Relaxed surfaces of LiGe2Si5GaAs2 (P3m1)

Miller indices refer to the conventional cell with roughly a = 3.9 Å, c = 18.3 Å. A slab's termination, or an adsorbate's site, needn't be the most stable one. Unless it was free, the lattice is the bulk crystal's, which may come from another functional.

A (0001) slab (2 As, 1 Ga, 2 Ge, 1 Li and 5 Si atoms), relaxed in r2SCAN+rVV10 with the first 5 atoms held:
11
Lattice="3.8681 0 0 -1.9341 3.3499 0 0 0 29.5008" pbc="T T F"
Si 1.934 1.117 11.775
Si 0 0 12.542
Si 0 0 14.902
Si 0 2.233 15.671
Ga 0 2.233 18.071
Li 0 0 7.176
Ge 0 2.233 8.504
Si 1.934 1.117 9.428
As 1.934 1.117 18.992
Ge 1.934 1.117 21.403
As 0 0 22.484
